Relaxed structures from a DFT study of atomic Cl adsorbed on Ir(111) precovered with 9.7 O per nm²

They can include metastable forms and reference structures, such as a clean host or a free molecule. Learned potentials proposed many of the starting structures, and made any amorphous part.

A slab (ClIr96O10), relaxed in rev-vdW-DF2 with the first 64 atoms held:
107
Lattice="10.9144 0 0 -5.4572 9.4522 0 0 0 27.5" pbc="T T F"
Ir 1.364 0.788 6
Ir 4.093 0.788 6
Ir 6.822 0.788 6
Ir 9.55 0.788 6
Ir 0 3.151 6
Ir 2.729 3.151 6
Ir 5.457 3.151 6
Ir 8.186 3.151 6
Ir -1.364 5.514 6
Ir 1.364 5.514 6
Ir 4.093 5.514 6
Ir 6.822 5.514 6
Ir -2.729 7.877 6
Ir 0 7.877 6
Ir 2.729 7.877 6
Ir 5.457 7.877 6
Ir 0 0 8.228
Ir 2.729 0 8.228
Ir 5.457 0 8.228
Ir 8.186 0 8.228
Ir -1.364 2.363 8.228
Ir 1.364 2.363 8.228
Ir 4.093 2.363 8.228
Ir 6.822 2.363 8.228
Ir -2.729 4.726 8.228
Ir 0 4.726 8.228
Ir 2.729 4.726 8.228
Ir 5.457 4.726 8.228
Ir -4.093 7.089 8.228
Ir -1.364 7.089 8.228
Ir 1.364 7.089 8.228
Ir 4.093 7.089 8.228
Ir 0 1.575 10.456
Ir 2.729 1.575 10.456
Ir 5.457 1.575 10.456
Ir 8.186 1.575 10.456
Ir -1.364 3.938 10.456
Ir 1.364 3.938 10.456
Ir 4.093 3.938 10.456
Ir 6.822 3.938 10.456
Ir -2.729 6.301 10.456
Ir 0 6.301 10.456
Ir 2.729 6.301 10.456
Ir 5.457 6.301 10.456
Ir -4.093 8.665 10.456
Ir -1.364 8.665 10.456
Ir 1.364 8.665 10.456
Ir 4.093 8.665 10.456
Ir 1.364 0.788 12.684
Ir 4.093 0.788 12.684
Ir 6.822 0.788 12.684
Ir 9.55 0.788 12.684
Ir 0 3.151 12.684
Ir 2.729 3.151 12.684
Ir 5.457 3.151 12.684
Ir 8.186 3.151 12.684
Ir -1.364 5.514 12.684
Ir 1.364 5.514 12.684
Ir 4.093 5.514 12.684
Ir 6.822 5.514 12.684
Ir -2.729 7.877 12.684
Ir 0 7.877 12.684
Ir 2.729 7.877 12.684
Ir 5.457 7.877 12.684
Ir 0.025 0.012 14.9
Ir 5.435 0.014 14.913
Ir 1.363 2.367 14.936
Ir 4.104 2.368 14.932
Ir 6.838 2.354 14.881
Ir 9.54 2.369 14.909
Ir -2.727 4.724 14.925
Ir 0.006 4.74 14.887
Ir 2.73 4.698 14.906
Ir 5.458 4.743 14.884
Ir -1.351 7.086 14.886
Ir 1.366 7.087 14.935
Ir 4.078 7.096 14.905
Ir 6.825 7.071 14.91
Ir -2.726 9.444 14.933
Ir 2.729 9.429 14.9
Ir 0.035 1.538 17.134
Ir 8.189 1.617 17.147
Ir 6.835 3.94 17.116
Ir 5.502 6.272 17.149
Ir 4.046 8.631 17.142
Ir -4.088 8.708 17.134
Ir 1.407 8.655 17.149
Ir 2.73 1.573 17.152
Ir 5.432 1.579 17.156
Ir -1.435 3.893 17.181
Ir 1.405 3.911 17.163
Ir 4.085 3.899 17.159
Ir -2.794 6.243 17.184
Ir 2.741 6.344 17.151
Ir -1.36 8.71 17.159
Ir -0.032 6.276 17.253
O 6.823 0.799 18.428
O 9.559 0.775 18.424
O 0.007 3.112 18.414
O 5.51 3.176 18.448
O 4.104 5.501 18.421
O -2.748 7.883 18.415
O 0.012 7.945 18.447
O 5.466 7.885 18.417
O -1.446 5.457 18.48
O 1.435 5.481 18.451
Cl 2.738 1.571 19.466

A slab (ClIr96O10), relaxed in rev-vdW-DF2 with the first 64 atoms held:
107
Lattice="10.9144 0 0 -5.4572 9.4522 0 0 0 27.5" pbc="T T F"
Ir 1.364 0.788 6
Ir 4.093 0.788 6
Ir 6.822 0.788 6
Ir 9.55 0.788 6
Ir 0 3.151 6
Ir 2.729 3.151 6
Ir 5.457 3.151 6
Ir 8.186 3.151 6
Ir -1.364 5.514 6
Ir 1.364 5.514 6
Ir 4.093 5.514 6
Ir 6.822 5.514 6
Ir -2.729 7.877 6
Ir 0 7.877 6
Ir 2.729 7.877 6
Ir 5.457 7.877 6
Ir 0 0 8.228
Ir 2.729 0 8.228
Ir 5.457 0 8.228
Ir 8.186 0 8.228
Ir -1.364 2.363 8.228
Ir 1.364 2.363 8.228
Ir 4.093 2.363 8.228
Ir 6.822 2.363 8.228
Ir -2.729 4.726 8.228
Ir 0 4.726 8.228
Ir 2.729 4.726 8.228
Ir 5.457 4.726 8.228
Ir -4.093 7.089 8.228
Ir -1.364 7.089 8.228
Ir 1.364 7.089 8.228
Ir 4.093 7.089 8.228
Ir 0 1.575 10.456
Ir 2.729 1.575 10.456
Ir 5.457 1.575 10.456
Ir 8.186 1.575 10.456
Ir -1.364 3.938 10.456
Ir 1.364 3.938 10.456
Ir 4.093 3.938 10.456
Ir 6.822 3.938 10.456
Ir -2.729 6.301 10.456
Ir 0 6.301 10.456
Ir 2.729 6.301 10.456
Ir 5.457 6.301 10.456
Ir -4.093 8.665 10.456
Ir -1.364 8.665 10.456
Ir 1.364 8.665 10.456
Ir 4.093 8.665 10.456
Ir 1.364 0.788 12.684
Ir 4.093 0.788 12.684
Ir 6.822 0.788 12.684
Ir 9.55 0.788 12.684
Ir 0 3.151 12.684
Ir 2.729 3.151 12.684
Ir 5.457 3.151 12.684
Ir 8.186 3.151 12.684
Ir -1.364 5.514 12.684
Ir 1.364 5.514 12.684
Ir 4.093 5.514 12.684
Ir 6.822 5.514 12.684
Ir -2.729 7.877 12.684
Ir 0 7.877 12.684
Ir 2.729 7.877 12.684
Ir 5.457 7.877 12.684
Ir 2.727 0.004 14.855
Ir 5.437 0 14.917
Ir 8.201 0.007 14.902
Ir 1.382 2.374 14.914
Ir 4.092 2.362 14.946
Ir 6.806 2.35 14.885
Ir 9.551 2.351 14.92
Ir -2.725 4.724 14.934
Ir -0.014 4.72 14.889
Ir 2.734 4.705 14.906
Ir 5.476 4.718 14.881
Ir -1.343 7.099 14.915
Ir 1.373 7.091 14.906
Ir 4.081 7.093 14.901
Ir 6.817 7.088 14.906
Ir -5.447 9.45 14.931
Ir -0.031 1.526 17.134
Ir -2.832 6.312 17.136
Ir 5.463 6.317 17.086
Ir 2.735 6.375 17.14
Ir 1.386 8.631 17.093
Ir 4.094 8.654 17.144
Ir 8.216 1.512 17.158
Ir 2.725 1.612 17.201
Ir 5.474 1.55 17.244
Ir -1.346 3.905 17.183
Ir 1.44 3.937 17.184
Ir 4.062 3.953 17.174
Ir 6.833 3.98 17.168
Ir 0.07 6.383 17.163
Ir -4.136 8.611 17.167
Ir -1.36 8.627 17.199
O -1.368 5.578 18.337
O 1.318 0.748 18.419
O 0.047 3.11 18.424
O 8.179 3.106 18.444
O 5.46 3.218 18.444
O 4.136 5.606 18.422
O 6.884 0.659 18.455
O 4.064 0.754 18.473
O 1.413 5.567 18.466
O -2.783 7.831 18.472
Cl 4.103 8.639 19.456

A slab (ClIr96O10), relaxed in rev-vdW-DF2 with the first 64 atoms held:
107
Lattice="10.9144 0 0 -5.4572 9.4522 0 0 0 27.5" pbc="T T F"
Ir 1.364 0.788 6
Ir 4.093 0.788 6
Ir 6.822 0.788 6
Ir 9.55 0.788 6
Ir 0 3.151 6
Ir 2.729 3.151 6
Ir 5.457 3.151 6
Ir 8.186 3.151 6
Ir -1.364 5.514 6
Ir 1.364 5.514 6
Ir 4.093 5.514 6
Ir 6.822 5.514 6
Ir -2.729 7.877 6
Ir 0 7.877 6
Ir 2.729 7.877 6
Ir 5.457 7.877 6
Ir 0 0 8.228
Ir 2.729 0 8.228
Ir 5.457 0 8.228
Ir 8.186 0 8.228
Ir -1.364 2.363 8.228
Ir 1.364 2.363 8.228
Ir 4.093 2.363 8.228
Ir 6.822 2.363 8.228
Ir -2.729 4.726 8.228
Ir 0 4.726 8.228
Ir 2.729 4.726 8.228
Ir 5.457 4.726 8.228
Ir -4.093 7.089 8.228
Ir -1.364 7.089 8.228
Ir 1.364 7.089 8.228
Ir 4.093 7.089 8.228
Ir 0 1.575 10.456
Ir 2.729 1.575 10.456
Ir 5.457 1.575 10.456
Ir 8.186 1.575 10.456
Ir -1.364 3.938 10.456
Ir 1.364 3.938 10.456
Ir 4.093 3.938 10.456
Ir 6.822 3.938 10.456
Ir -2.729 6.301 10.456
Ir 0 6.301 10.456
Ir 2.729 6.301 10.456
Ir 5.457 6.301 10.456
Ir -4.093 8.665 10.456
Ir -1.364 8.665 10.456
Ir 1.364 8.665 10.456
Ir 4.093 8.665 10.456
Ir 1.364 0.788 12.684
Ir 4.093 0.788 12.684
Ir 6.822 0.788 12.684
Ir 9.55 0.788 12.684
Ir 0 3.151 12.684
Ir 2.729 3.151 12.684
Ir 5.457 3.151 12.684
Ir 8.186 3.151 12.684
Ir -1.364 5.514 12.684
Ir 1.364 5.514 12.684
Ir 4.093 5.514 12.684
Ir 6.822 5.514 12.684
Ir -2.729 7.877 12.684
Ir 0 7.877 12.684
Ir 2.729 7.877 12.684
Ir 5.457 7.877 12.684
Ir 5.46 0.002 14.846
Ir -0.001 0.013 14.89
Ir 1.367 2.344 14.918
Ir -1.349 2.373 14.913
Ir 4.082 2.353 14.879
Ir 6.83 2.361 14.93
Ir -2.714 4.719 14.89
Ir 0.004 4.726 14.941
Ir 2.711 4.729 14.901
Ir 5.455 4.721 14.902
Ir -4.076 7.102 14.907
Ir -1.379 7.1 14.916
Ir 1.362 7.069 14.9
Ir 4.102 7.092 14.93
Ir -2.722 9.449 14.94
Ir 2.726 9.439 14.904
Ir 5.483 1.572 17.094
Ir 4.106 3.963 17.079
Ir 5.416 6.226 17.12
Ir 0.063 6.316 17.147
Ir 2.733 6.3 17.139
Ir 4.019 8.635 17.142
Ir 1.376 8.651 17.091
Ir 8.087 1.471 17.154
Ir 2.765 1.596 17.244
Ir -1.366 3.93 17.228
Ir 6.713 3.906 17.156
Ir 1.4 4.01 17.162
Ir -2.74 6.352 17.176
Ir -4.043 8.616 17.18
Ir -1.352 8.643 17.199
Ir -0.005 1.55 17.265
O 8.079 3.08 18.39
O 6.768 5.482 18.444
O -1.349 5.576 18.433
O 5.405 7.811 18.374
O 1.396 0.706 18.478
O 9.434 0.72 18.468
O 4.227 0.819 18.461
O 0.069 3.212 18.475
O 2.821 3.268 18.452
O 0.1 7.899 18.452
Cl 2.744 6.319 19.452

A slab (ClIr96O10), relaxed in rev-vdW-DF2 with the first 64 atoms held:
107
Lattice="10.9144 0 0 -5.4572 9.4522 0 0 0 27.5" pbc="T T F"
Ir 1.364 0.788 6
Ir 4.093 0.788 6
Ir 6.822 0.788 6
Ir 9.55 0.788 6
Ir 0 3.151 6
Ir 2.729 3.151 6
Ir 5.457 3.151 6
Ir 8.186 3.151 6
Ir -1.364 5.514 6
Ir 1.364 5.514 6
Ir 4.093 5.514 6
Ir 6.822 5.514 6
Ir -2.729 7.877 6
Ir 0 7.877 6
Ir 2.729 7.877 6
Ir 5.457 7.877 6
Ir 0 0 8.228
Ir 2.729 0 8.228
Ir 5.457 0 8.228
Ir 8.186 0 8.228
Ir -1.364 2.363 8.228
Ir 1.364 2.363 8.228
Ir 4.093 2.363 8.228
Ir 6.822 2.363 8.228
Ir -2.729 4.726 8.228
Ir 0 4.726 8.228
Ir 2.729 4.726 8.228
Ir 5.457 4.726 8.228
Ir -4.093 7.089 8.228
Ir -1.364 7.089 8.228
Ir 1.364 7.089 8.228
Ir 4.093 7.089 8.228
Ir 0 1.575 10.456
Ir 2.729 1.575 10.456
Ir 5.457 1.575 10.456
Ir 8.186 1.575 10.456
Ir -1.364 3.938 10.456
Ir 1.364 3.938 10.456
Ir 4.093 3.938 10.456
Ir 6.822 3.938 10.456
Ir -2.729 6.301 10.456
Ir 0 6.301 10.456
Ir 2.729 6.301 10.456
Ir 5.457 6.301 10.456
Ir -4.093 8.665 10.456
Ir -1.364 8.665 10.456
Ir 1.364 8.665 10.456
Ir 4.093 8.665 10.456
Ir 1.364 0.788 12.684
Ir 4.093 0.788 12.684
Ir 6.822 0.788 12.684
Ir 9.55 0.788 12.684
Ir 0 3.151 12.684
Ir 2.729 3.151 12.684
Ir 5.457 3.151 12.684
Ir 8.186 3.151 12.684
Ir -1.364 5.514 12.684
Ir 1.364 5.514 12.684
Ir 4.093 5.514 12.684
Ir 6.822 5.514 12.684
Ir -2.729 7.877 12.684
Ir 0 7.877 12.684
Ir 2.729 7.877 12.684
Ir 5.457 7.877 12.684
Ir 0.021 0.01 14.911
Ir 2.718 0.007 14.906
Ir 1.366 2.345 14.904
Ir 4.115 2.374 14.899
Ir 6.82 2.357 14.928
Ir 9.536 2.362 14.885
Ir -2.707 4.739 14.914
Ir -0.001 4.715 14.926
Ir 2.705 4.72 14.887
Ir 5.454 4.722 14.929
Ir -1.37 7.087 14.928
Ir 1.369 7.09 14.911
Ir 4.102 7.097 14.909
Ir 6.815 7.076 14.882
Ir -0.014 9.432 14.886
Ir 2.743 9.451 14.912
Ir 6.768 3.902 17.148
Ir 1.368 3.984 17.14
Ir 0.038 6.318 17.139
Ir 2.677 6.331 17.105
Ir -1.321 8.639 17.138
Ir 1.371 8.588 17.105
Ir 8.209 1.544 17.205
Ir 0.071 1.573 17.184
Ir 2.694 1.553 17.156
Ir 5.466 1.59 17.158
Ir 4.111 3.918 17.159
Ir -1.327 3.994 17.168
Ir -2.665 6.295 17.17
Ir 5.458 6.323 17.207
Ir 4.068 8.632 17.155
Ir -4.056 8.726 17.183
O 6.793 0.65 18.431
O 4.109 0.781 18.424
O 9.59 0.751 18.438
O 2.729 3.161 18.43
O 8.18 3.193 18.412
O 3.976 5.538 18.426
O 6.86 5.473 18.421
O 5.459 7.915 18.442
O 0.03 3.199 18.458
O -2.664 7.868 18.454
Cl 0.144 6.372 19.456

A slab (ClIr96O10), relaxed in rev-vdW-DF2 with the first 64 atoms held:
107
Lattice="10.9144 0 0 -5.4572 9.4522 0 0 0 27.5" pbc="T T F"
Ir 1.364 0.788 6
Ir 4.093 0.788 6
Ir 6.822 0.788 6
Ir 9.55 0.788 6
Ir 0 3.151 6
Ir 2.729 3.151 6
Ir 5.457 3.151 6
Ir 8.186 3.151 6
Ir -1.364 5.514 6
Ir 1.364 5.514 6
Ir 4.093 5.514 6
Ir 6.822 5.514 6
Ir -2.729 7.877 6
Ir 0 7.877 6
Ir 2.729 7.877 6
Ir 5.457 7.877 6
Ir 0 0 8.228
Ir 2.729 0 8.228
Ir 5.457 0 8.228
Ir 8.186 0 8.228
Ir -1.364 2.363 8.228
Ir 1.364 2.363 8.228
Ir 4.093 2.363 8.228
Ir 6.822 2.363 8.228
Ir -2.729 4.726 8.228
Ir 0 4.726 8.228
Ir 2.729 4.726 8.228
Ir 5.457 4.726 8.228
Ir -4.093 7.089 8.228
Ir -1.364 7.089 8.228
Ir 1.364 7.089 8.228
Ir 4.093 7.089 8.228
Ir 0 1.575 10.456
Ir 2.729 1.575 10.456
Ir 5.457 1.575 10.456
Ir 8.186 1.575 10.456
Ir -1.364 3.938 10.456
Ir 1.364 3.938 10.456
Ir 4.093 3.938 10.456
Ir 6.822 3.938 10.456
Ir -2.729 6.301 10.456
Ir 0 6.301 10.456
Ir 2.729 6.301 10.456
Ir 5.457 6.301 10.456
Ir -4.093 8.665 10.456
Ir -1.364 8.665 10.456
Ir 1.364 8.665 10.456
Ir 4.093 8.665 10.456
Ir 1.364 0.788 12.684
Ir 4.093 0.788 12.684
Ir 6.822 0.788 12.684
Ir 9.55 0.788 12.684
Ir 0 3.151 12.684
Ir 2.729 3.151 12.684
Ir 5.457 3.151 12.684
Ir 8.186 3.151 12.684
Ir -1.364 5.514 12.684
Ir 1.364 5.514 12.684
Ir 4.093 5.514 12.684
Ir 6.822 5.514 12.684
Ir -2.729 7.877 12.684
Ir 0 7.877 12.684
Ir 2.729 7.877 12.684
Ir 5.457 7.877 12.684
Ir 0.011 0.002 14.935
Ir 2.741 0.002 14.907
Ir 5.453 0 14.906
Ir 8.185 0 14.935
Ir 9.553 2.333 14.911
Ir 1.375 2.368 14.907
Ir 4.096 2.361 14.889
Ir 6.819 2.367 14.906
Ir -2.712 4.732 14.897
Ir -0.008 4.731 14.902
Ir 2.73 4.714 14.906
Ir 5.461 4.714 14.907
Ir -1.361 7.072 14.897
Ir 1.392 7.101 14.911
Ir 4.096 7.078 14.935
Ir 6.801 7.101 14.912
Ir 1.395 3.92 17.142
Ir 6.81 3.915 17.14
Ir -2.68 6.273 17.149
Ir -1.35 8.686 17.14
Ir -0.021 1.544 17.156
Ir 2.787 1.598 17.174
Ir 5.413 1.601 17.17
Ir 8.225 1.553 17.155
Ir 4.102 3.876 17.174
Ir -1.356 3.985 17.151
Ir -0.036 6.271 17.151
Ir 2.746 6.335 17.157
Ir 5.465 6.332 17.153
Ir -4.115 8.642 17.152
Ir 1.403 8.641 17.155
Ir 4.1 8.66 17.158
O 1.384 0.785 18.427
O 6.822 0.787 18.418
O 0.006 3.133 18.427
O 8.199 3.138 18.432
O 1.383 5.517 18.427
O 4.105 5.498 18.428
O 6.825 5.511 18.428
O -2.725 7.875 18.428
O 0.018 7.872 18.432
O 4.093 2.363 18.587
Cl 4.104 8.659 19.47

A slab (Ir96O10), relaxed in rev-vdW-DF2 with the first 64 atoms held:
106
Lattice="10.9144 0 0 -5.4572 9.4522 0 0 0 27.5" pbc="T T F"
Ir 1.364 0.788 6
Ir 4.093 0.788 6
Ir 6.822 0.788 6
Ir 9.55 0.788 6
Ir 0 3.151 6
Ir 2.729 3.151 6
Ir 5.457 3.151 6
Ir 8.186 3.151 6
Ir -1.364 5.514 6
Ir 1.364 5.514 6
Ir 4.093 5.514 6
Ir 6.822 5.514 6
Ir -2.729 7.877 6
Ir 0 7.877 6
Ir 2.729 7.877 6
Ir 5.457 7.877 6
Ir 0 0 8.228
Ir 2.729 0 8.228
Ir 5.457 0 8.228
Ir 8.186 0 8.228
Ir -1.364 2.363 8.228
Ir 1.364 2.363 8.228
Ir 4.093 2.363 8.228
Ir 6.822 2.363 8.228
Ir -2.729 4.726 8.228
Ir 0 4.726 8.228
Ir 2.729 4.726 8.228
Ir 5.457 4.726 8.228
Ir -4.093 7.089 8.228
Ir -1.364 7.089 8.228
Ir 1.364 7.089 8.228
Ir 4.093 7.089 8.228
Ir 0 1.575 10.456
Ir 2.729 1.575 10.456
Ir 5.457 1.575 10.456
Ir 8.186 1.575 10.456
Ir -1.364 3.938 10.456
Ir 1.364 3.938 10.456
Ir 4.093 3.938 10.456
Ir 6.822 3.938 10.456
Ir -2.729 6.301 10.456
Ir 0 6.301 10.456
Ir 2.729 6.301 10.456
Ir 5.457 6.301 10.456
Ir -4.093 8.665 10.456
Ir -1.364 8.665 10.456
Ir 1.364 8.665 10.456
Ir 4.093 8.665 10.456
Ir 1.364 0.788 12.684
Ir 4.093 0.788 12.684
Ir 6.822 0.788 12.684
Ir 9.55 0.788 12.684
Ir 0 3.151 12.684
Ir 2.729 3.151 12.684
Ir 5.457 3.151 12.684
Ir 8.186 3.151 12.684
Ir -1.364 5.514 12.684
Ir 1.364 5.514 12.684
Ir 4.093 5.514 12.684
Ir 6.822 5.514 12.684
Ir -2.729 7.877 12.684
Ir 0 7.877 12.684
Ir 2.729 7.877 12.684
Ir 5.457 7.877 12.684
Ir 5.458 0.003 14.849
Ir 0 0.017 14.893
Ir 1.365 2.342 14.921
Ir -1.35 2.374 14.912
Ir 4.082 2.352 14.88
Ir 6.829 2.36 14.928
Ir -2.713 4.72 14.892
Ir 2.712 4.717 14.877
Ir 5.463 4.722 14.913
Ir -4.073 7.103 14.907
Ir -1.382 7.101 14.918
Ir 1.348 7.077 14.877
Ir 4.113 7.098 14.907
Ir 2.732 9.442 14.917
Ir 0.003 4.723 14.954
Ir -2.723 9.449 14.953
Ir 2.728 6.3 17.049
Ir 5.482 1.572 17.095
Ir 4.098 3.978 17.079
Ir 5.386 6.249 17.135
Ir 1.383 8.64 17.094
Ir 8.079 1.481 17.157
Ir 2.769 1.609 17.247
Ir -1.372 3.925 17.232
Ir 6.717 3.892 17.158
Ir 1.417 4.029 17.181
Ir 0.083 6.322 17.159
Ir -2.738 6.354 17.173
Ir -4.055 8.604 17.186
Ir -1.349 8.64 17.201
Ir 4.022 8.6 17.163
Ir -0.001 1.55 17.252
O 9.436 0.716 18.449
O 8.081 3.081 18.412
O 6.763 5.485 18.423
O -1.345 5.578 18.425
O 5.408 7.81 18.423
O 1.396 0.708 18.467
O 4.224 0.819 18.46
O 0.073 3.208 18.468
O 2.826 3.278 18.473
O 0.105 7.898 18.469
